Relaxed structures: Pm-3m BaSnO3(100) on P42/ncm AuBr(001)

5 cells of BaSnO3(100) on 5 of AuBr(001), with [01-2] along [120]; the film is strained by +1.5% and +1.5% in the plane and −0.6% along its normal. The learned potential PET-MAD placed the film on the substrate, for up to three pairs of terminations. DFT then relaxed up to 6 Å on each side of the interface, with the rest of the substrate held and the rest of the film rigid, and the same atoms of each slab alone.

The interface (30 Au, 25 Ba, 30 Br, 75 O and 25 Sn atoms), relaxed in r2SCAN+rVV10:
185
Lattice="4.1836 8.3673 0 -8.3673 4.1836 0 0 0 51.2" pbc="T T F"
Br 0.002 2.089 6.648
Br -4.181 6.273 6.648
Br 0.002 6.273 6.648
Br -4.181 10.457 6.648
Br 0.002 10.457 6.648
Au -5.226 3.131 8.643
Au -1.042 3.131 8.643
Au -7.319 5.225 8.641
Au -3.136 5.225 8.641
Au 1.048 5.225 8.641
Au -5.226 7.314 8.643
Au -1.042 7.314 8.643
Au 3.141 7.314 8.643
Au -3.136 9.409 8.641
Au 1.048 9.409 8.641
Br -6.273 4.176 10.627
Br -2.089 4.176 10.627
Br -6.273 8.36 10.627
Br -2.089 8.36 10.627
Br 2.095 8.36 10.627
Br -4.184 2.092 12.929
Br 0 2.092 12.929
Br -4.184 6.276 12.929
Br 0 6.276 12.929
Br -4.184 10.459 12.929
Au -1.046 1.046 14.915
Au -3.138 3.138 14.915
Au 1.046 3.138 14.915
Au -5.23 5.23 14.915
Au -1.046 5.23 14.915
Au -3.138 7.321 14.915
Au 1.046 7.321 14.915
Au -5.23 9.413 14.915
Au -1.046 9.413 14.915
Au -3.138 11.505 14.915
Br -6.276 4.184 16.901
Br -2.092 4.184 16.901
Br 2.092 4.184 16.901
Br -2.092 8.367 16.901
Br 2.092 8.367 16.901
Br -0.001 2.011 19.248
Br -4.095 6.114 19.199
Br -0.09 6.413 19.188
Br -4.177 10.502 19.257
Br -0.002 10.452 19.358
Au 0.984 5.28 21.07
Au -5.176 7.243 21.08
Au -1.037 3.089 21.222
Au -1.14 7.387 21.245
Au -3.142 9.421 21.235
Au -3.046 5.132 21.251
Au -7.299 5.181 21.251
Au 3.117 7.329 21.254
Au 1.034 9.38 21.348
Au -5.232 3.148 21.353
Br 2.084 4.174 22.975
Br -1.859 4.249 23.281
Br -6.212 4.301 23.332
Br -2.319 8.249 23.293
Br 2.011 8.215 23.316
O -0.778 4.498 26.134
O -6.64 5.348 26.135
O 2.558 7.012 26.134
O -3.298 7.857 26.134
O 0.051 10.36 26.139
Ba -1.196 1.602 26.264
Ba -3.736 4.919 26.264
Ba -0.343 7.435 26.259
Ba -6.223 8.271 26.326
Ba -2.878 10.753 26.261
O 0.47 2.831 28.194
O -2.46 3.255 28.188
O -5.391 3.666 28.186
Sn -0.79 4.508 28.158
Sn -6.644 5.335 28.159
O 0.887 5.763 28.19
O -2.04 6.178 28.18
O -4.966 6.593 28.189
Sn 2.565 7.022 28.156
Sn -3.288 7.849 28.158
O 1.312 8.69 28.188
O -1.619 9.101 28.189
O -4.548 9.526 28.192
Sn 0.053 10.361 28.152
O -4.131 12.454 28.184
Ba -1.204 1.577 30.237
O -0.785 4.507 30.217
Ba -3.714 4.922 30.237
O -6.641 5.34 30.218
O 2.564 7.015 30.217
Ba -0.364 7.435 30.236
O -3.295 7.849 30.217
Ba -6.223 8.271 30.243
O 0.052 10.363 30.215
Ba -2.875 10.779 30.236
O 0.471 2.832 32.256
O -2.458 3.25 32.256
O -5.386 3.668 32.256
Sn -0.784 4.505 32.256
Sn -6.641 5.342 32.256
O 0.889 5.76 32.256
O -2.039 6.178 32.256
O -4.968 6.597 32.256
Sn 2.563 7.015 32.256
Sn -3.294 7.852 32.256
O 1.308 8.689 32.256
O -1.621 9.107 32.256
O -4.55 9.525 32.256
Sn 0.053 10.362 32.256
O -4.131 12.454 32.256
Ba -1.203 1.576 34.305
O -0.784 4.505 34.305
Ba -3.713 4.923 34.305
O -6.641 5.342 34.305
O 2.563 7.015 34.305
Ba -0.366 7.434 34.305
O -3.294 7.852 34.305
Ba -6.223 8.27 34.305
O 0.053 10.362 34.305
Ba -2.876 10.78 34.305
O 0.471 2.832 36.354
O -2.458 3.25 36.354
O -5.386 3.668 36.354
Sn -0.784 4.505 36.354
Sn -6.641 5.342 36.354
O 0.889 5.76 36.354
O -2.039 6.178 36.354
O -4.968 6.597 36.354
Sn 2.563 7.015 36.354
Sn -3.294 7.852 36.354
O 1.308 8.689 36.354
O -1.621 9.107 36.354
O -4.55 9.525 36.354
Sn 0.053 10.362 36.354
O -4.131 12.454 36.354
Ba -1.203 1.576 38.403
O -0.784 4.505 38.403
Ba -3.713 4.923 38.403
O -6.641 5.342 38.403
O 2.563 7.015 38.403
Ba -0.366 7.434 38.403
O -3.294 7.852 38.403
Ba -6.223 8.27 38.403
O 0.053 10.362 38.403
Ba -2.876 10.78 38.403
O 0.47 2.83 40.445
O -2.456 3.248 40.445
O -5.387 3.667 40.445
Sn -0.783 4.503 40.442
Sn -6.641 5.34 40.442
O 0.891 5.758 40.445
O -2.04 6.177 40.445
O -4.966 6.595 40.445
Sn 2.563 7.013 40.442
Sn -3.294 7.85 40.442
O 1.307 8.687 40.445
O -1.619 9.105 40.445
O -4.55 9.524 40.445
Sn 0.053 10.36 40.442
O -4.13 12.452 40.445
Ba -1.202 1.573 42.542
O -0.784 4.501 42.486
Ba -3.713 4.92 42.542
O -6.641 5.338 42.486
O 2.563 7.011 42.486
Ba -0.366 7.43 42.542
O -3.294 7.848 42.486
Ba -6.223 8.267 42.542
O 0.053 10.358 42.486
Ba -2.876 10.777 42.542
O 0.471 2.827 44.499
O -2.455 3.244 44.498
O -5.386 3.664 44.499
Sn -0.783 4.501 44.497
Sn -6.64 5.338 44.497
O 0.892 5.754 44.498
O -2.039 6.174 44.499
O -4.965 6.591 44.498
Sn 2.564 7.011 44.497
Sn -3.293 7.848 44.497
O 1.308 8.684 44.499
O -1.619 9.101 44.498
O -4.549 9.521 44.499
Sn 0.054 10.358 44.497
O -4.129 12.448 44.498

The strained slab of Pm-3m BaSnO3(100) alone (25 Ba, 75 O and 25 Sn atoms), relaxed in r2SCAN+rVV10:
125
Lattice="4.1836 8.3673 0 -8.3673 4.1836 0 0 0 32" pbc="T T F"
O -0.782 4.505 6.82
O -6.638 5.342 6.821
O 2.565 7.015 6.821
O -3.294 7.853 6.821
O 0.054 10.363 6.82
Ba -1.202 1.576 6.976
Ba -3.715 4.923 6.976
Ba -0.365 7.433 6.976
Ba -6.223 8.27 6.976
Ba -2.876 10.779 6.976
Sn -0.783 4.505 8.84
Sn -6.64 5.342 8.841
Sn 2.564 7.015 8.841
Sn -3.293 7.852 8.841
Sn 0.053 10.362 8.841
O 0.472 2.832 8.873
O -2.456 3.25 8.873
O -5.385 3.669 8.874
O 0.89 5.761 8.873
O -2.038 6.179 8.873
O -4.967 6.597 8.874
O 1.308 8.689 8.872
O -1.62 9.107 8.873
O -4.548 9.526 8.874
O -4.13 12.454 8.873
Ba -1.202 1.577 10.928
O -0.783 4.506 10.902
Ba -3.712 4.924 10.928
O -6.641 5.343 10.902
O 2.563 7.017 10.902
Ba -0.364 7.434 10.928
O -3.293 7.853 10.902
Ba -6.222 8.27 10.928
O 0.054 10.363 10.902
Ba -2.875 10.781 10.928
O 0.472 2.833 12.943
O -2.457 3.252 12.943
O -5.385 3.67 12.943
Sn -0.783 4.507 12.943
Sn -6.64 5.344 12.943
O 0.89 5.762 12.943
O -2.038 6.18 12.943
O -4.967 6.599 12.943
Sn 2.564 7.017 12.943
Sn -3.293 7.854 12.943
O 1.309 8.691 12.943
O -1.62 9.109 12.943
O -4.548 9.527 12.943
Sn 0.054 10.364 12.943
O -4.13 12.456 12.943
Ba -1.202 1.578 14.992
O -0.783 4.507 14.992
Ba -3.712 4.925 14.992
O -6.64 5.344 14.992
O 2.564 7.017 14.992
Ba -0.365 7.435 14.992
O -3.293 7.854 14.992
Ba -6.222 8.272 14.992
O 0.054 10.364 14.992
Ba -2.875 10.782 14.992
O 0.472 2.833 17.041
O -2.457 3.252 17.041
O -5.385 3.67 17.041
Sn -0.783 4.507 17.041
Sn -6.64 5.344 17.041
O 0.89 5.762 17.041
O -2.038 6.18 17.041
O -4.967 6.599 17.041
Sn 2.564 7.017 17.041
Sn -3.293 7.854 17.041
O 1.309 8.691 17.041
O -1.62 9.109 17.041
O -4.548 9.527 17.041
Sn 0.054 10.364 17.041
O -4.13 12.456 17.041
Ba -1.202 1.578 19.09
O -0.783 4.507 19.09
Ba -3.712 4.925 19.09
O -6.64 5.344 19.09
O 2.564 7.017 19.09
Ba -0.365 7.435 19.09
O -3.293 7.854 19.09
Ba -6.222 8.272 19.09
O 0.054 10.364 19.09
Ba -2.875 10.782 19.09
O 0.472 2.832 21.132
O -2.455 3.249 21.132
O -5.386 3.669 21.132
Sn -0.782 4.505 21.13
Sn -6.639 5.342 21.13
O 0.892 5.76 21.132
O -2.039 6.179 21.132
O -4.965 6.596 21.132
Sn 2.565 7.015 21.13
Sn -3.292 7.852 21.13
O 1.308 8.689 21.132
O -1.618 9.107 21.132
O -4.549 9.526 21.132
Sn 0.054 10.362 21.13
O -4.129 12.454 21.132
Ba -1.201 1.575 23.23
O -0.783 4.503 23.173
Ba -3.712 4.922 23.23
O -6.64 5.34 23.173
O 2.564 7.013 23.173
Ba -0.365 7.432 23.23
O -3.293 7.85 23.173
Ba -6.222 8.269 23.23
O 0.054 10.36 23.173
Ba -2.875 10.779 23.23
O 0.473 2.829 25.186
O -2.454 3.246 25.185
O -5.385 3.666 25.186
Sn -0.782 4.503 25.184
Sn -6.639 5.339 25.184
O 0.893 5.756 25.185
O -2.038 6.176 25.186
O -4.964 6.593 25.185
Sn 2.565 7.013 25.184
Sn -3.292 7.85 25.184
O 1.309 8.686 25.186
O -1.617 9.103 25.185
O -4.548 9.523 25.186
Sn 0.055 10.36 25.184
O -4.128 12.45 25.185

The interface (30 Au, 25 Ba, 30 Br, 75 O and 25 Sn atoms), relaxed in r2SCAN+rVV10:
185
Lattice="4.1836 8.3673 0 -8.3673 4.1836 0 0 0 51.2" pbc="T T F"
Br 0.002 2.089 6.66
Br -4.181 6.273 6.66
Br 0.002 6.273 6.66
Br -4.181 10.457 6.66
Br 0.002 10.457 6.66
Au -5.226 3.131 8.655
Au -1.042 3.131 8.655
Au -7.319 5.225 8.653
Au -3.136 5.225 8.653
Au 1.048 5.225 8.653
Au -5.226 7.314 8.655
Au -1.042 7.314 8.655
Au 3.141 7.314 8.655
Au -3.136 9.409 8.653
Au 1.048 9.409 8.653
Br -6.273 4.176 10.639
Br -2.089 4.176 10.639
Br -6.273 8.36 10.639
Br -2.089 8.36 10.639
Br 2.095 8.36 10.639
Br -4.184 2.092 12.941
Br 0 2.092 12.941
Br -4.184 6.276 12.941
Br 0 6.276 12.941
Br -4.184 10.459 12.941
Au -1.046 1.046 14.928
Au -3.138 3.138 14.928
Au 1.046 3.138 14.928
Au -5.23 5.23 14.928
Au -1.046 5.23 14.928
Au -3.138 7.321 14.928
Au 1.046 7.321 14.928
Au -5.23 9.413 14.928
Au -1.046 9.413 14.928
Au -3.138 11.505 14.928
Br -6.276 4.184 16.913
Br -2.092 4.184 16.913
Br 2.092 4.184 16.913
Br -2.092 8.367 16.913
Br 2.092 8.367 16.913
Br -0.004 2.125 19.172
Br -4.175 6.322 19.237
Br 0.001 6.288 19.22
Br -4.183 10.42 19.227
Br 0.002 10.44 19.176
Au -5.238 3.152 21.136
Au -7.302 5.232 21.127
Au -1.036 3.164 21.162
Au -3.142 5.244 21.206
Au 1.051 5.247 21.212
Au -5.24 7.346 21.229
Au -1.036 7.324 21.219
Au 3.155 7.318 21.193
Au -3.114 9.405 21.229
Au 1.054 9.411 21.163
Br -6.268 4.199 23.135
Br -2.175 4.082 23.175
Br 2.031 4.17 23.211
Br -2.025 8.398 23.214
Br 2.209 8.493 23.164
O -0.084 6.401 26.132
O -0.914 0.539 26.189
Sn 0.746 1.803 26.186
Sn -5.099 2.633 26.181
O -0.507 3.47 26.163
O -3.438 3.898 26.185
O -6.363 4.311 26.216
Sn -1.755 5.156 26.159
O 2.843 5.98 26.167
O -3.018 6.829 26.161
O -5.939 7.23 26.177
Sn 1.584 7.652 26.16
Sn -4.269 8.499 26.173
O 0.337 9.336 26.161
O -2.591 9.752 26.162
Ba -2.177 2.22 28.129
Ba 1.166 4.734 28.136
Ba -4.684 5.571 28.133
Ba -1.339 8.077 28.134
Ba -3.854 11.424 28.137
O 0.748 1.814 28.19
O -5.107 2.622 28.187
O -1.748 5.157 28.172
O 1.575 7.653 28.172
O -4.264 8.495 28.181
O -0.921 0.548 30.221
Sn 0.752 1.805 30.23
Sn -5.106 2.639 30.229
O -0.506 3.478 30.227
O -3.432 3.896 30.221
O -6.361 4.313 30.224
Sn -1.759 5.151 30.225
O 2.84 5.988 30.223
O -0.083 6.406 30.226
O -3.014 6.824 30.224
O -5.941 7.245 30.226
Sn 1.588 7.661 30.225
Sn -4.268 8.498 30.229
O 0.334 9.333 30.227
O -2.595 9.752 30.228
O 0.751 1.806 32.267
Ba -2.178 2.225 32.267
O -5.106 2.643 32.267
Ba 1.169 4.735 32.267
O -1.759 5.153 32.267
Ba -4.688 5.572 32.267
O 1.588 7.664 32.267
Ba -1.341 8.082 32.267
O -4.27 8.5 32.267
Ba -3.851 11.429 32.267
O -0.923 0.551 34.316
Sn 0.751 1.806 34.316
Sn -5.106 2.643 34.316
O -0.504 3.48 34.316
O -3.433 3.898 34.316
O -6.361 4.317 34.316
Sn -1.759 5.153 34.316
O 2.843 5.99 34.316
O -0.086 6.409 34.316
O -3.015 6.827 34.316
O -5.943 7.245 34.316
Sn 1.588 7.664 34.316
Sn -4.27 8.5 34.316
O 0.332 9.337 34.316
O -2.596 9.755 34.316
O 0.751 1.806 36.365
Ba -2.178 2.225 36.365
O -5.106 2.643 36.365
Ba 1.169 4.735 36.365
O -1.759 5.153 36.365
Ba -4.688 5.572 36.365
O 1.588 7.664 36.365
Ba -1.341 8.082 36.365
O -4.27 8.5 36.365
Ba -3.851 11.429 36.365
O -0.923 0.551 38.414
Sn 0.751 1.806 38.414
Sn -5.106 2.643 38.414
O -0.504 3.48 38.414
O -3.433 3.898 38.414
O -6.361 4.317 38.414
Sn -1.759 5.153 38.414
O 2.843 5.99 38.414
O -0.086 6.409 38.414
O -3.015 6.827 38.414
O -5.943 7.245 38.414
Sn 1.588 7.664 38.414
Sn -4.27 8.5 38.414
O 0.332 9.337 38.414
O -2.596 9.755 38.414
Ba -2.179 2.221 40.427
Ba 1.168 4.732 40.427
Ba -4.689 5.568 40.427
Ba -1.342 8.079 40.427
Ba -3.852 11.425 40.427
O 0.75 1.805 40.462
O -5.107 2.641 40.462
O -1.76 5.152 40.462
O 1.587 7.662 40.462
O -4.27 8.498 40.462
O -0.922 0.55 42.492
Sn 0.751 1.804 42.516
Sn -5.106 2.64 42.516
O -0.504 3.477 42.491
O -3.432 3.897 42.492
O -6.362 4.314 42.491
Sn -1.759 5.15 42.516
O 2.842 5.987 42.491
O -0.085 6.407 42.492
O -3.015 6.824 42.491
O -5.942 7.244 42.492
Sn 1.588 7.661 42.516
Sn -4.269 8.497 42.516
O 0.332 9.334 42.491
O -2.596 9.754 42.492
Ba -2.175 2.223 44.39
Ba 1.172 4.734 44.39
Ba -4.685 5.57 44.39
Ba -1.338 8.08 44.39
Ba -3.848 11.427 44.39
O 0.75 1.801 44.54
O -5.107 2.638 44.54
O -1.76 5.148 44.54
O 1.587 7.658 44.54
O -4.27 8.495 44.54

The strained slab of Pm-3m BaSnO3(100) alone (25 Ba, 75 O and 25 Sn atoms), relaxed in r2SCAN+rVV10:
125
Lattice="4.1836 8.3673 0 -8.3673 4.1836 0 0 0 32" pbc="T T F"
O -0.922 0.549 6.826
Sn 0.751 1.804 6.825
Sn -5.106 2.641 6.825
O -0.504 3.478 6.826
O -3.432 3.896 6.826
O -6.361 4.314 6.826
Sn -1.759 5.151 6.825
O 2.843 5.988 6.826
O -0.085 6.406 6.826
O -3.014 6.825 6.826
O -5.942 7.243 6.826
Sn 1.588 7.662 6.825
Sn -4.269 8.498 6.825
O 0.333 9.335 6.826
O -2.596 9.753 6.826
O 0.751 1.805 8.83
Ba -2.177 2.223 8.785
O -5.106 2.641 8.83
Ba 1.17 4.734 8.785
O -1.759 5.152 8.83
Ba -4.687 5.57 8.785
O 1.588 7.662 8.83
Ba -1.341 8.081 8.785
O -4.27 8.498 8.83
Ba -3.851 11.427 8.785
O -0.923 0.55 10.869
Sn 0.751 1.805 10.876
Sn -5.106 2.642 10.876
O -0.504 3.479 10.869
O -3.433 3.897 10.869
O -6.361 4.316 10.869
Sn -1.759 5.152 10.876
O 2.843 5.989 10.869
O -0.086 6.407 10.869
O -3.014 6.826 10.869
O -5.943 7.244 10.869
Sn 1.588 7.663 10.876
Sn -4.269 8.499 10.876
O 0.333 9.336 10.869
O -2.596 9.754 10.869
O 0.751 1.806 12.913
Ba -2.178 2.225 12.913
O -5.106 2.643 12.913
Ba 1.169 4.735 12.913
O -1.759 5.153 12.913
Ba -4.688 5.572 12.913
O 1.588 7.664 12.913
Ba -1.341 8.082 12.913
O -4.27 8.5 12.913
Ba -3.851 11.429 12.913
O -0.923 0.551 14.962
Sn 0.751 1.806 14.962
Sn -5.106 2.643 14.962
O -0.504 3.48 14.962
O -3.433 3.898 14.962
O -6.361 4.317 14.962
Sn -1.759 5.153 14.962
O 2.843 5.99 14.962
O -0.086 6.409 14.962
O -3.015 6.827 14.962
O -5.943 7.245 14.962
Sn 1.588 7.664 14.962
Sn -4.27 8.5 14.962
O 0.332 9.337 14.962
O -2.596 9.755 14.962
O 0.751 1.806 17.011
Ba -2.178 2.225 17.011
O -5.106 2.643 17.011
Ba 1.169 4.735 17.011
O -1.759 5.153 17.011
Ba -4.688 5.572 17.011
O 1.588 7.664 17.011
Ba -1.341 8.082 17.011
O -4.27 8.5 17.011
Ba -3.851 11.429 17.011
O -0.923 0.551 19.06
Sn 0.751 1.806 19.06
Sn -5.106 2.643 19.06
O -0.504 3.48 19.06
O -3.433 3.898 19.06
O -6.361 4.317 19.06
Sn -1.759 5.153 19.06
O 2.843 5.99 19.06
O -0.086 6.409 19.06
O -3.015 6.827 19.06
O -5.943 7.245 19.06
Sn 1.588 7.664 19.06
Sn -4.27 8.5 19.06
O 0.332 9.337 19.06
O -2.596 9.755 19.06
O 0.75 1.805 21.107
Ba -2.179 2.221 21.073
O -5.107 2.641 21.107
Ba 1.168 4.732 21.073
O -1.76 5.152 21.107
Ba -4.689 5.568 21.073
O 1.587 7.662 21.107
Ba -1.342 8.079 21.073
O -4.27 8.498 21.107
Ba -3.852 11.425 21.073
O -0.922 0.55 23.137
O -0.504 3.477 23.137
O -3.432 3.897 23.137
O -6.362 4.314 23.137
O 2.842 5.987 23.137
O -0.085 6.407 23.137
O -3.015 6.824 23.137
O -5.942 7.244 23.137
O 0.332 9.334 23.137
O -2.596 9.754 23.137
Sn 0.751 1.804 23.162
Sn -5.106 2.64 23.162
Sn -1.759 5.15 23.162
Sn 1.588 7.661 23.162
Sn -4.269 8.497 23.162
Ba -2.175 2.223 25.036
Ba 1.172 4.734 25.036
Ba -4.685 5.57 25.036
Ba -1.338 8.08 25.036
Ba -3.848 11.427 25.036
O 0.75 1.801 25.186
O -5.107 2.638 25.186
O -1.76 5.148 25.186
O 1.587 7.658 25.186
O -4.27 8.495 25.186
